Relaxed structures: amorphous Ta41Hf27Zr24Ge8 oxide

A learned potential made each cell by melting and quenching, and DFT then relaxed it at 0 K.

A cell of the glass, with its volume free (Ge3Hf8O66Ta12Zr7), relaxed in r2SCAN+rVV10:
96
Lattice="10.8277 0 0 0 10.8277 0 0 0 10.8277" pbc="T T T"
O 0.721 2.029 0.022
O 8.744 1.489 0.143
O 4.944 7.581 0.164
Hf 0.424 5.544 0.377
Ta 10.613 8.66 0.624
O 3.295 2.989 0.727
Zr 7.859 10.568 0.842
Hf 3.569 8.698 1.031
Hf 4.872 1.456 1.245
Hf 10.066 2.63 1.248
O 8.093 3.477 1.401
O 2.192 5.742 1.357
O 4.213 10.409 1.502
Ta 3.644 4.611 1.685
O 10.08 6.938 1.689
Ta 6.789 4.761 1.774
O 1.487 8.535 1.775
O 6.966 9.043 1.958
O 5.433 3.424 2.056
O 10.605 4.437 2.075
O 9.706 9.843 2.07
O 6.612 0.744 2.183
O 5.127 5.855 2.36
O 3.47 1.737 2.873
O 3.556 7.872 3.016
O 9.922 1.791 3.09
O 7.736 5.754 3.065
Zr 9.706 5.99 3.432
Ge 1.838 7.825 3.394
Ta 6.523 9.921 3.53
O 3.213 4.423 3.615
O 1.066 6.283 3.803
Zr 9.998 9.919 4.054
Hf 4.957 6.765 4.201
O 4.937 10.754 4.187
O 9.788 7.911 4.41
O 1.252 9.111 4.417
O 8.089 10.362 4.416
Ta 3.269 2.533 4.475
O 6.07 8.314 4.476
O 9.558 4.143 4.647
O 0.513 0.676 4.849
Ta 10.401 2.416 4.783
O 1.35 3.261 4.794
O 5.031 2.705 5.039
O 3.209 6.716 5.257
Ta 2.068 5.257 5.354
O 5.551 5.507 5.605
O 3.054 1.024 5.751
O 9.071 1.617 5.916
Ge 4.579 10.802 5.881
O 8.897 6.187 6.112
O 3.557 9.41 6.235
Zr 1.554 10.289 6.166
O 7.194 3.573 6.265
O 3.287 4.115 6.299
O 10.145 9.879 6.412
O 0.759 5.893 6.46
Zr 10.425 7.657 6.521
Ta 5.355 3.91 6.564
O 6.017 0.406 6.741
Ta 8.824 4.444 6.685
O 10.481 3.515 7.098
O 1.423 8.373 7.119
Ta 8.988 0.544 7.5
O 4.832 2.311 7.899
O 7.967 9.855 8.134
O 1.99 10.656 8.077
Hf 3.133 8.752 8.236
O 9.584 7.589 8.265
O 5.245 4.674 8.398
O 10.4 1.146 8.457
O 7.629 1.626 8.462
O 8.286 4.471 8.472
O 4.006 7 8.473
O 4.745 9.947 8.483
Ta 5.674 0.704 8.738
O 2.233 2.381 8.776
O 6.844 7.337 8.922
Hf 0.447 3.212 8.988
Ge 8.232 8.352 8.984
Hf 3.931 3.272 9.531
Ta 5.354 6.371 9.606
O 1.47 4.742 9.667
Zr 1.919 0.537 9.901
Zr 7.781 3.227 10.006
O 4.007 1.097 10.081
O 2.736 9.297 10.16
O 5.861 2.581 10.345
O 0.427 7.337 10.296
O 9.891 3.977 10.397
O 6.453 10.787 10.351
O 8.751 8.85 10.609
O 0.398 10.197 10.647
O 4.285 5.046 10.673
O 6.878 5.242 10.774

A cell of the glass, with its volume free (Ge2Hf8O66Ta12Zr8), relaxed in r2SCAN+rVV10:
96
Lattice="10.6754 0 0 0 10.6754 0 0 0 10.6754" pbc="T T T"
O 2.311 0.762 0.367
Zr 1.696 4.607 0.538
O 0.891 6.541 0.61
Hf 9.477 6.631 0.65
O 4.772 8.433 0.683
O 8.301 8.225 0.777
O 0.479 2.795 0.931
Hf 6.585 3.756 0.907
O 7.989 0.138 1.096
O 3.172 2.844 1.149
O 0.189 10.538 1.258
O 8.309 2.756 1.489
O 7.791 5.453 1.474
Zr 4.132 6.568 1.591
Ta 9.279 9.548 1.717
O 5.151 4.814 1.886
O 5.741 2.335 2.102
Hf 1.438 1.366 2.181
O 2.609 5.248 2.316
O 2.698 7.861 2.323
O 10.302 7.961 2.276
O 10.143 5.468 2.486
Hf 7.126 0.939 2.65
O 2.994 0.406 2.8
Zr 4.017 3.303 2.924
Zr 4.047 9.442 2.898
O 5.822 10.272 2.915
Hf 1.127 6.761 3.044
O 5.208 7.408 3.21
Ta 8.416 5.272 3.319
O 2.033 2.925 3.397
O 8.816 10.17 3.478
O 10.562 1.618 3.646
O 6.956 4.162 4.01
O 7.874 6.859 4.105
O 7.858 1.606 4.468
O 1.226 5.24 4.512
O 4.365 2.192 4.567
O 9.324 4.148 4.634
Ge 6.233 7.374 4.616
O 3.316 9.214 4.67
Ge 9.635 0.523 4.785
O 1.036 7.745 4.795
Zr 0.666 3.251 4.868
O 0.517 10.306 5.206
O 6.271 8.952 5.28
Ta 7.743 3.203 5.513
O 5.582 6.233 5.78
Ta 1.919 9.261 5.908
O 9.73 2.004 6.097
O 2.156 2.465 6.141
O 8.696 10.514 6.203
Ta 4.165 1.477 6.299
O 5.997 3.08 6.343
Zr 1.23 6.241 6.311
O 3.079 7.347 6.3
O 5.668 0.41 6.468
O 0.358 4.294 6.687
O 3.004 10.668 6.71
O 9.944 6.549 6.871
Ta 7.003 9.631 6.944
O 3.034 4.889 7.032
O 7.862 7.969 7.031
O 8.044 4.235 7.173
Ta 4.332 6.223 7.227
O 1.097 8.183 7.46
Ta 9.306 1.026 7.868
Hf 1.719 3.359 7.879
O 0.144 10.511 7.937
O 7.551 1.813 8.028
O 4.354 2.414 8.034
Zr 9.61 8.317 8.039
Hf 9.629 5.041 8.211
Ta 6.277 3.351 8.32
O 5.603 5.113 8.297
O 5.831 9.101 8.365
O 8.348 10.018 8.472
O 10.234 2.959 8.595
O 1.089 5.665 8.605
O 3.922 7.422 8.707
O 2.02 1.497 8.805
O 9.081 6.709 9.29
Zr 1.796 7.331 9.539
O 2.637 3.743 9.642
O 2.565 9.305 9.611
Ta 4.496 9.167 9.664
O 7.774 3.742 9.794
O 4.636 0.358 9.931
O 9.728 1.06 9.918
O 0.082 8.625 9.904
Hf 0.901 10.56 9.862
Ta 3.506 1.945 10.043
O 5.387 2.986 10.114
O 10.132 4.683 10.419
Ta 9.503 2.844 10.624
O 3.155 6.072 10.589

A cell of the glass, with its volume free (Ge2Hf9O71Ta14Zr7), relaxed in r2SCAN+rVV10:
103
Lattice="11.2367 0 0 0 11.2367 0 0 0 11.2367" pbc="T T T"
Hf 3 2.734 0.083
O 2.976 0.635 0.166
O 6.2 0.438 0.475
O 6.285 7.812 0.599
Ta 4.39 8.123 0.632
Ta 7.934 1.11 0.657
O 7.389 2.866 0.743
Zr 1.485 5.69 0.66
O 10.826 10.093 0.718
Ta 11.166 2.754 0.929
O 9.293 7.221 0.944
Ta 1.399 10.612 0.922
O 10.731 4.748 1.005
O 3.14 6.72 1.237
O 2.897 9.296 1.199
O 4.535 3.045 1.31
O 0.72 7.636 1.341
O 1.699 3.666 1.372
O 0.772 1.114 1.486
Ta 6.024 4.119 1.479
O 7.674 5.551 1.602
O 8.723 0.602 2.31
Hf 9.542 5.74 2.311
O 5.175 5.437 2.478
O 10.335 2.792 2.676
O 4.413 8.229 2.684
Hf 2.244 7.961 2.766
O 1.334 9.989 2.878
O 1.311 5.972 3.018
O 6.611 3.248 3.217
Ge 9.721 1.398 3.538
Zr 5.472 6.877 3.775
O 7.066 8.17 3.752
O 9.911 7.022 3.854
O 8.762 4.809 4.01
O 10.945 0.503 4.483
O 3.41 6.457 4.46
Ta 1.803 5.235 4.698
O 8.68 10.286 4.743
Ta 7.424 3.564 4.848
O 2.045 8.551 4.839
Ta 1.312 10.351 4.845
O 8.774 2.039 4.87
O 2.726 3.619 4.974
O 6.205 5.224 5.034
O 11.179 4.901 5.192
Ta 7.39 9.096 5.342
Ta 9.649 6.041 5.413
O 2.839 11.099 5.477
O 5.434 7.662 5.736
O 6.043 10.299 5.79
O 8.029 7.289 6.153
O 6.583 2.793 6.297
O 0.209 10.041 6.314
Zr 9.729 11.117 6.285
O 1.84 6.061 6.384
Hf 3.341 7.51 6.362
O 4.306 1.778 6.533
O 8.29 4.82 6.54
Ge 2.996 2.932 6.583
O 10.562 7.244 6.595
Hf 6.329 6.148 6.817
Zr 4.484 11.006 6.896
O 1.562 2.078 6.99
O 8.637 9.434 7.159
O 8.182 0.744 7.303
O 4.016 9.123 7.341
O 4.46 6.363 7.649
O 3.833 3.859 7.84
Hf 5.583 2.59 8.04
O 2.06 7.808 8.016
Ta 9.046 7.817 8.137
O 10.583 0.837 8.166
Hf 0.562 6.46 8.166
O 0.949 4.534 8.307
O 6.22 4.61 8.323
O 5.728 0.567 8.447
O 9.737 5.902 8.386
Zr 0.47 2.688 8.526
O 9.709 3.218 8.474
Ta 8.27 4.551 8.627
O 7.365 6.724 8.596
O 3.325 11.08 8.738
Ta 8.86 1.346 8.886
O 10.729 8.343 8.853
O 7.449 2.709 9.093
Zr 2.971 9.145 9.199
Hf 4.428 5.372 9.463
O 4.505 2.418 9.913
O 3.929 7.267 10.118
O 8.664 8.108 10.096
O 8.332 0.139 10.229
Hf 4.746 0.363 10.263
O 0.662 6.57 10.256
O 1.057 2.507 10.426
O 8.408 5.064 10.402
O 1.405 9.611 10.404
O 2.903 4.69 10.547
O 4.575 9.591 10.566
O 5.836 5.273 10.985
Zr 10.777 8.323 10.975
O 9.721 2.052 11.099
Ta 7.678 6.696 11.153

A cell of the glass, with its volume free (Ge3Hf8O68Ta12Zr8), relaxed in r2SCAN+rVV10:
99
Lattice="10.9083 0 0 0 10.9083 0 0 0 10.9083" pbc="T T T"
Hf 3.936 7.224 0.08
Ta 8.495 9.597 0.238
O 9.917 0.344 0.281
Hf 6.908 2.622 0.255
Ta 5.161 10.724 0.443
O 7.171 0.113 0.466
Zr 3.609 2.837 0.611
O 8.462 6.234 0.556
O 5.899 6.952 0.621
O 10.151 8.676 0.615
O 0.102 6.317 0.689
O 2.147 7.879 1.012
O 10.315 3.038 1.131
Ta 0.659 4.527 1.078
Hf 0.618 1.311 1.39
O 5.294 3.222 1.634
O 4.009 0.876 1.683
O 1.849 2.975 1.707
O 7.863 8.617 1.686
O 7.68 3.286 2.032
Hf 9.62 7.152 2.131
O 5.509 9.954 2.227
O 2.062 5.335 2.261
O 4.182 7.321 2.341
Hf 6.235 7.231 2.582
O 10.216 5.111 2.674
Ta 2.339 7.069 2.719
O 1.459 0.526 3.015
O 5.919 5.288 3.048
O 10.086 1.452 3.093
Hf 9.375 3.353 3.09
O 0.558 7.662 3.102
Ta 5 0.475 3.443
O 6.573 1.36 3.397
Ta 6.09 3.501 3.444
O 8.017 6.683 3.4
O 4.367 2.399 3.884
O 9.49 8.444 3.909
O 6.158 8.276 4.276
Ta 0.471 1.065 4.57
O 7.89 3.406 4.553
O 2.482 7.681 4.656
O 10.536 3.135 4.948
O 2.407 4.57 4.924
Ta 7.882 8.035 4.925
Hf 0.253 8.277 5.089
O 7.912 10.036 5.07
O 0.423 10.243 5.191
O 4.702 10.759 5.204
O 5.452 4.157 5.322
O 1.96 1.819 5.404
Zr 3.581 3.107 5.641
O 10.831 6.363 5.808
Zr 0.809 4.527 6.045
O 7.645 6.396 5.982
O 4.924 6.705 6.11
O 9.654 0.982 6.215
Zr 8.71 2.869 6.363
Ta 3.25 7.39 6.382
O 9.349 8.459 6.5
O 1.49 8.555 6.848
Ta 8.45 10.471 6.777
Ta 6.135 5.216 6.856
O 7.145 0.927 6.986
O 4.534 2.067 7.086
Zr 5.124 0.274 7.165
O 7.174 3.7 7.232
O 9.819 4.387 7.173
O 2.325 5.991 7.152
O 6.793 9.134 7.185
Zr 9.35 6.417 7.375
O 1.93 3.514 7.492
O 3.876 8.88 7.553
O 2.825 0.306 7.859
O 4.704 4.865 7.97
Ge 2.257 9.565 8.064
O 7.535 6.062 8.374
O 10.844 1.711 8.67
Hf 1.915 1.85 8.797
Ge 6.147 8.76 8.771
O 10.37 7.011 8.902
O 8.918 10.465 8.855
Zr 2.876 4.94 8.993
O 5.357 7.26 9.21
O 5.59 10.398 9.164
O 3.384 2.998 9.523
O 2.492 6.988 9.518
O 1.255 9.583 9.458
Ge 9.534 1.07 9.584
O 8.308 2.261 9.787
O 7.562 8.437 9.909
O 1.173 4.322 10.196
Zr 0.706 7.769 10.244
Ta 7.093 6.155 10.262
O 6.589 4.382 10.361
O 5.222 1.635 10.566
O 1.905 1.266 10.729
O 3.742 5.145 10.892
O 4.147 9.263 10.86

A cell of the glass, with its volume free (Ge2Hf9O71Ta14Zr7), relaxed in r2SCAN+rVV10:
103
Lattice="10.9672 0 0 0 10.9672 0 0 0 10.9672" pbc="T T T"
O 4.238 4.106 0.069
O 4.848 8.828 0.136
Ta 0.088 5.82 0.257
O 1.904 9.154 0.35
O 1.938 0.768 0.677
O 4.646 1.185 0.698
O 9.905 9.799 0.853
O 9.738 6.946 1.064
O 7.505 5.482 1.529
O 6.904 8.079 1.63
Hf 0.703 10.359 1.568
O 7.717 0.264 1.66
O 10.749 1.28 1.748
O 6.37 2.781 1.869
O 0.923 5.887 1.992
Ta 5.164 8.654 2.036
O 3.838 10.161 1.998
O 8.939 3.2 2.625
Hf 8.51 7.338 2.604
Zr 4.873 0.987 2.782
Ta 7.271 4.051 2.848
O 0.648 3.651 3.012
O 4.45 7.223 2.984
O 8.973 9.161 3.191
O 5.942 9.948 3.271
Ta 10.453 2.215 3.366
O 1.123 10.345 3.502
Ta 7.933 10.683 3.522
O 5.577 4.816 3.594
O 9.535 5.756 3.609
O 4.244 2.53 3.747
Ta 0.396 5.421 3.76
O 9.21 0.873 4.145
O 7.139 6.976 4.18
O 0.839 7.271 4.198
O 6.391 1.078 4.276
O 3.797 0.087 4.467
Ta 5.408 6.525 4.598
O 0.809 1.587 4.752
O 7.443 3.619 4.773
Ta 2.011 10.937 5.11
O 10.032 3.333 5.185
Zr 5.345 3.114 5.335
O 7.462 9.83 5.267
O 1.476 4.677 5.351
O 5.059 8.382 5.407
O 2.407 8.947 5.38
Hf 5.494 10.435 5.534
O 9.819 8.83 5.688
O 3.45 6.492 5.839
Ta 0.615 8.125 5.845
O 5.656 5.294 6.053
O 3.683 3.515 6.334
Zr 0.723 2.995 6.486
Ta 8.471 3.575 6.469
O 10.783 6.541 6.532
O 0.734 10.209 6.548
O 2.316 1.326 6.561
O 5.275 1.257 6.616
Ge 2.867 5.026 6.666
Ta 3.675 8.225 6.942
Ta 8.422 9.285 6.903
O 8.439 1.807 7.042
O 3.942 10.119 6.964
O 6.59 3.352 7.292
O 7.989 5.347 7.301
O 10.071 4.029 7.526
O 1.801 7.77 7.478
O 6.674 10.152 7.584
O 5.512 7.494 7.695
O 9.332 10.603 7.802
O 1.671 4.49 7.877
O 8.57 7.772 7.925
Zr 3.624 1.128 8.107
Hf 6.793 1.361 8.133
Hf 6.061 5.451 8.087
Zr 9.764 6.012 8.106
O 0.391 1.858 8.235
O 4.017 5.282 8.334
Ta 0.227 10.851 8.305
O 3.64 8.394 8.943
O 5.131 2.277 8.976
O 2.126 10.947 9.141
O 0.163 9.231 9.176
Zr 5.847 8.836 9.268
O 4.831 10.751 9.34
O 2.61 2.492 9.489
O 0.046 6.797 9.526
Hf 1.733 8.056 9.612
Hf 2.801 4.534 9.8
O 6.734 6.785 9.778
O 6.743 4.29 9.891
O 10.254 0.689 10.075
O 7.457 1.412 10.066
O 7.6 9.602 10.119
O 9.283 5.172 10.239
Zr 0.873 1.994 10.407
O 2.054 6.273 10.629
Ge 7.628 5.585 10.714
Hf 5.638 2.75 10.843
O 0.743 3.992 10.767
Hf 3.525 10.541 10.937
Ta 8.596 10.885 10.962

A cell of the glass, with its volume free (Ge3Hf8O68Ta12Zr8), relaxed in r2SCAN+rVV10:
99
Lattice="10.9814 0 0 0 10.9814 0 0 0 10.9814" pbc="T T T"
Zr 5.601 2.317 0.093
O 7.533 1.734 0.226
O 10.535 1.846 0.23
O 5.524 6.222 0.414
O 0.054 8.904 0.389
O 5.015 9.027 0.58
Ta 4.127 7.362 0.79
Hf 3.625 10.707 0.822
O 2.385 6.21 0.868
O 2.495 8.819 0.906
O 7.586 9.983 1.008
Zr 8.983 0.74 1.112
O 8.329 7.241 1.098
O 3.993 1.876 1.375
Hf 7.071 5.561 1.5
O 6.439 3.617 1.856
Ta 0.713 9.403 2.183
O 1.889 10.889 2.161
O 9.874 10.067 2.324
O 0.239 5.612 2.422
O 9.381 2.294 2.553
O 3.877 4.707 2.555
Zr 7.931 8.736 2.557
O 3.909 7.154 2.689
Ta 2.273 5.759 2.788
O 6.601 7.01 2.91
O 4.283 10.836 2.917
O 7.167 1.005 2.956
O 8.464 4.919 2.975
Hf 3.687 2.817 3.056
Ta 7.731 2.823 3.143
O 1.268 7.762 3.058
O 1.768 3.833 3.236
O 9.272 7.621 3.617
Ta 9.959 5.821 3.713
O 6.389 9.295 3.906
O 2.343 1.665 4.187
Ta 2.862 10.723 4.21
O 5.241 2.476 4.291
O 0.974 9.901 4.253
Hf 5.88 0.252 4.363
Zr 5.219 7.567 4.357
O 3.399 8.794 4.529
O 2.394 6.127 4.713
Ta 0.894 3.038 4.818
O 10.521 4.395 4.835
O 7.718 3.224 4.946
O 9.288 9.847 5.093
O 10.905 1.548 5.337
O 5.155 5.446 5.278
Hf 1.636 8.087 5.251
O 10.763 7.085 5.438
O 4.166 0.148 5.452
Ge 9.363 8.202 5.714
O 7.893 7.301 5.839
O 6.968 0.595 5.914
Hf 6 3.622 5.979
O 1.886 3.688 6.187
Zr 10.61 10.809 6.271
O 5.291 8.065 6.354
Zr 3.306 5.329 6.535
O 1.535 9.845 6.545
O 2.661 7.349 6.941
O 4.261 3.478 6.997
O 7.096 4.888 7.165
O 9.859 8.909 7.348
Zr 6.722 6.883 7.398
Ge 7.532 0.988 7.491
O 9.285 0.996 7.518
O 2.673 1.259 7.524
O 6.888 2.605 7.746
O 4.823 6.096 7.849
Ta 4.109 7.903 8.129
O 3.945 9.783 8.156
O 0.278 0.062 8.413
Ta 2.831 3.02 8.404
O 2.492 4.887 8.351
Ta 2.266 10.637 8.373
O 6.988 10.814 8.635
O 8.115 6.209 8.788
O 1.004 2.603 8.994
O 9.222 3.179 9.039
Ta 7.681 4.229 8.957
O 5.932 8.155 8.953
O 1.316 8.834 9.041
Hf 10.227 9.303 9.32
Ta 10.39 1.701 9.383
O 3.941 2.686 9.791
O 8.392 8.544 9.832
O 10.499 6.961 9.869
O 3.406 7.403 9.866
O 6.199 3.933 9.967
O 9.445 10.968 10.121
O 2.49 0.088 10.195
Hf 6.605 9.728 10.192
Ge 8.799 6.833 10.364
Zr 1.359 7.519 10.53
O 5.276 0.323 10.713
O 8.317 5.108 10.862
